Relaxed structures: In0.25Al0.75N/Al0.3125Ga0.6875N on GaN(0001)

Each layer is strained to the substrate's lattice, and an alloy is one quasirandom cell.

A superlattice of the two layers (Al24Ga17In7N48), relaxed in r2SCAN:
96
Lattice="6.364 0 0 -3.182 5.5114 0 0 0 30.9182" pbc="T T T"
N 0.021 1.706 0.555
N -1.688 4.68 0.617
N 3.187 1.838 0.725
N 1.714 4.669 0.653
Al 4.822 0.936 1.235
Al 3.213 3.706 1.233
Al 1.564 0.913 1.273
In -0.006 3.66 1.319
N 4.945 1.025 3.101
N 3.348 3.774 3.091
N 1.475 0.865 3.207
N -0.101 3.619 3.452
Al 0.014 1.829 3.942
In 3.206 1.859 3.877
Al -1.601 4.618 3.916
In 1.658 4.633 3.942
N -1.615 4.608 5.847
N -0.001 1.829 5.893
N 3.192 1.861 6.012
N 1.613 4.605 6.064
Al 1.606 0.913 6.486
Al 4.764 0.93 6.548
Al -0.017 3.701 6.474
Al 3.201 3.687 6.565
N 1.725 0.854 8.35
N 4.65 0.874 8.406
N -0.012 3.832 8.368
N 3.193 3.675 8.462
In 0.02 1.846 9.037
Al 3.176 1.829 9.049
Al -1.591 4.622 9.014
Al 1.591 4.616 9.003
N -1.7 4.684 10.89
N 1.7 4.666 10.906
N 3.169 1.831 10.996
N 0.014 1.712 11.12
Al 3.196 3.701 11.53
Al 1.581 0.894 11.644
Al 4.78 0.913 11.59
In -0.015 3.712 11.686
N 3.323 3.748 13.416
N 4.889 0.974 13.455
N 1.48 0.829 13.565
N -0.12 3.594 13.805
Al -0.014 1.788 14.242
In 3.187 1.841 14.262
Al -1.619 4.588 14.258
In 1.638 4.598 14.316
N -0.065 1.769 16.182
N -1.637 4.578 16.178
N 3.199 1.796 16.399
N 1.573 4.617 16.437
Ga 1.545 0.889 16.896
Al 4.772 0.912 16.948
Ga -0.051 3.631 16.86
Ga 3.18 3.661 16.95
N 4.804 0.935 18.834
N -0.029 3.611 18.832
N 1.532 0.919 18.854
N 3.179 3.663 18.877
Ga 1.566 4.582 19.437
Al -0.017 1.826 19.461
Ga 3.17 1.816 19.457
Ga -1.595 4.58 19.479
N -0.007 1.832 21.35
N 3.173 1.825 21.41
N -1.592 4.584 21.419
N 1.576 4.582 21.39
Ga 1.574 0.915 22.027
Ga 4.775 0.908 22.015
Ga -0.003 3.657 22.036
Ga 3.17 3.669 22.024
N 1.551 0.897 23.979
N 4.813 0.892 23.965
N 0.002 3.666 23.998
N 3.178 3.711 23.979
Ga 3.187 1.83 24.55
Al -1.589 4.587 24.546
Al -0.004 1.833 24.559
Al 1.589 4.592 24.558
N -0.035 1.818 26.445
N -1.583 4.591 26.43
N 3.224 1.815 26.49
N 1.591 4.635 26.45
Ga 1.593 0.921 27.065
Al 4.781 0.918 27.075
Ga 0.006 3.671 27.084
Ga 3.185 3.675 27.068
N 1.574 0.95 29.006
N 4.81 0.946 28.97
N 0.012 3.639 29.048
N 3.19 3.67 29.008
Al 0.01 1.82 29.604
Ga -1.591 4.615 29.613
Ga 1.612 4.613 29.626
Ga 3.192 1.832 29.652
